Relaxed structures from a DFT study of one Pd atom on free-standing pristine monolayer 1T-PtSe2

They can include metastable forms and reference structures, such as a clean host or a free molecule. Learned potentials proposed many of the starting structures, and made any amorphous part.

A slab (PdPt16Se32), relaxed in r2SCAN+rVV10:
49
Lattice="14.737 0 0 -7.3685 12.7626 0 0 0 17" pbc="T T F"
Se 0.919 2.65 6.501
Se 4.605 2.659 6.484
Se 8.287 2.66 6.482
Se 11.969 2.659 6.484
Se 6.447 5.849 6.484
Se 10.128 5.849 6.484
Se -0.922 5.851 6.49
Se 2.76 5.851 6.489
Se -2.774 9.046 6.501
Se 0.919 9.04 6.489
Se 4.612 9.046 6.501
Se 8.287 9.008 6.463
Se -4.579 12.248 6.462
Se -0.923 12.234 6.484
Se 2.761 12.234 6.484
Se 6.416 12.248 6.463
Pt 8.287 11.168 7.715
Pt 2.771 1.596 7.819
Pt 6.447 1.597 7.809
Pt 10.128 1.597 7.809
Pt 13.803 1.596 7.819
Pt 0.919 4.785 7.818
Pt 4.607 4.785 7.807
Pt 8.287 4.785 7.809
Pt 11.967 4.785 7.807
Pt -0.925 7.978 7.818
Pt 2.762 7.978 7.818
Pt 6.451 7.969 7.819
Pt 10.124 7.969 7.819
Pt -2.76 11.178 7.819
Pt 0.919 11.173 7.807
Pt 4.598 11.178 7.819
Se 8.287 0.534 9.137
Se -0.928 3.726 9.144
Se 2.765 3.726 9.144
Se 6.446 3.723 9.137
Se 10.128 3.723 9.137
Se -2.766 6.91 9.144
Se 0.919 6.914 9.142
Se 4.603 6.909 9.144
Se -0.92 10.108 9.144
Se 2.757 10.107 9.144
Se 0.919 0.519 9.153
Se 4.608 0.536 9.15
Se 11.966 0.536 9.151
Se 8.287 6.908 9.15
Se -4.619 10.112 9.152
Se 6.456 10.111 9.154
Pd 8.286 11.168 10.538

A slab (PdPt16Se32), relaxed in r2SCAN+rVV10:
49
Lattice="14.737 0 0 -7.3685 12.7626 0 0 0 17" pbc="T T F"
Se 0.928 2.659 6.42
Se 4.591 2.652 6.402
Se 8.301 2.652 6.402
Se 11.962 2.659 6.42
Se -0.923 5.849 6.418
Se 2.755 5.854 6.41
Se 6.446 5.866 6.402
Se 10.136 5.854 6.41
Se -2.766 9.042 6.418
Se 0.92 9.042 6.418
Se 4.609 9.033 6.42
Se 8.282 9.033 6.42
Se -4.603 12.24 6.42
Se -0.923 12.225 6.41
Se 2.757 12.241 6.42
Se 6.445 12.232 6.396
Pt -0.923 1.6 7.727
Pt 6.445 1.601 7.716
Pt 0.921 4.787 7.743
Pt 4.608 4.785 7.715
Pt 8.283 4.785 7.716
Pt 11.97 4.787 7.743
Pt -0.923 7.978 7.745
Pt 2.762 7.976 7.743
Pt 10.129 7.976 7.743
Pt -6.446 11.166 7.727
Pt -2.764 11.17 7.743
Pt 0.918 11.169 7.743
Pt 4.6 11.166 7.727
Pt 2.762 1.597 7.762
Pt 10.129 1.597 7.762
Pt 6.445 7.976 7.762
Se 6.445 3.724 9.042
Se 0.857 0.497 9.095
Se 4.614 0.535 9.07
Se 8.277 0.535 9.07
Se 12.033 0.497 9.095
Se -0.923 3.72 9.069
Se 2.768 3.731 9.07
Se 10.123 3.731 9.07
Se -2.765 6.914 9.071
Se 0.919 6.914 9.071
Se 4.6 6.904 9.07
Se 8.291 6.904 9.07
Se -4.61 10.107 9.069
Se -0.923 10.105 9.071
Se 2.764 10.107 9.068
Se 6.445 10.176 9.095
Pd 6.45 12.231 10.604

A slab (PdPt16Se32), relaxed in r2SCAN+rVV10:
49
Lattice="14.737 0 0 -7.3685 12.7626 0 0 0 17" pbc="T T F"
Se 0.975 2.692 6.462
Se 4.63 2.678 6.483
Se 8.314 2.678 6.483
Se 11.97 2.692 6.462
Se -0.896 5.856 6.5
Se 2.79 5.865 6.483
Se 6.472 5.866 6.481
Se 10.154 5.865 6.483
Se -2.737 9.057 6.488
Se 0.945 9.057 6.488
Se 4.632 9.055 6.483
Se 8.313 9.055 6.483
Se -0.896 12.246 6.488
Se 6.472 12.214 6.462
Se -4.589 12.253 6.5
Se 2.797 12.253 6.5
Pt -0.896 1.612 7.714
Pt 2.793 1.621 7.818
Pt 6.472 1.617 7.806
Pt 10.152 1.621 7.818
Pt -2.749 4.802 7.818
Pt 0.956 4.802 7.818
Pt 4.632 4.803 7.808
Pt 8.313 4.803 7.808
Pt -4.584 7.991 7.806
Pt -0.896 7.992 7.817
Pt 2.792 7.991 7.806
Pt 6.472 7.992 7.808
Pt -6.428 11.175 7.818
Pt -2.74 11.185 7.817
Pt 0.947 11.185 7.817
Pt 4.636 11.175 7.818
Se 4.634 0.551 9.143
Se 8.311 0.551 9.143
Se 2.793 3.742 9.15
Se 6.472 3.74 9.136
Se 10.152 3.742 9.15
Se -2.742 6.932 9.143
Se 0.95 6.932 9.143
Se 4.631 6.929 9.136
Se 8.313 6.929 9.136
Se -4.581 10.116 9.143
Se -0.896 10.12 9.141
Se 2.788 10.116 9.143
Se 6.473 10.114 9.15
Se 0.934 0.555 9.152
Se 12.011 0.555 9.152
Se -0.896 3.726 9.152
Pd -0.897 1.612 10.538

A slab (PdPt16Se32), relaxed in r2SCAN+rVV10:
49
Lattice="14.737 0 0 -7.3685 12.7626 0 0 0 17" pbc="T T F"
Se 0.918 2.666 6.056
Se 4.623 2.672 6.06
Se 8.287 2.658 6.075
Se 11.951 2.672 6.061
Se -0.924 5.851 6.077
Se 2.761 5.851 6.077
Se 6.443 5.852 6.074
Se 10.131 5.852 6.075
Se -2.766 9.041 6.077
Se 0.918 9.041 6.078
Se 4.602 9.041 6.077
Se 8.287 9.017 6.06
Se -4.603 12.229 6.056
Se -0.923 12.233 6.077
Se 2.76 12.233 6.077
Se 6.439 12.23 6.056
Pt 2.769 1.602 7.376
Pt 6.447 1.599 7.4
Pt 10.127 1.599 7.4
Pt 13.804 1.602 7.377
Pt 0.918 4.786 7.4
Pt 4.605 4.788 7.399
Pt 8.287 4.787 7.397
Pt 11.968 4.788 7.4
Pt -0.924 7.978 7.404
Pt 2.76 7.978 7.404
Pt 6.445 7.975 7.4
Pt 10.128 7.975 7.401
Pt -2.768 11.17 7.4
Pt 0.918 11.169 7.404
Pt 4.604 11.169 7.4
Pt 8.287 11.159 7.376
Se 0.919 0.532 8.676
Se 4.592 0.538 8.723
Se 8.287 0.532 8.732
Se 11.981 0.538 8.723
Se -0.923 3.713 8.723
Se 2.76 3.712 8.722
Se 6.446 3.725 8.727
Se 10.127 3.725 8.727
Se -2.765 6.915 8.732
Se 0.918 6.912 8.73
Se 4.602 6.915 8.732
Se 8.286 6.912 8.727
Se -4.618 10.112 8.722
Se -0.926 10.107 8.73
Se 2.762 10.106 8.73
Se 6.454 10.112 8.722
Pd 0.961 0.518 10.944
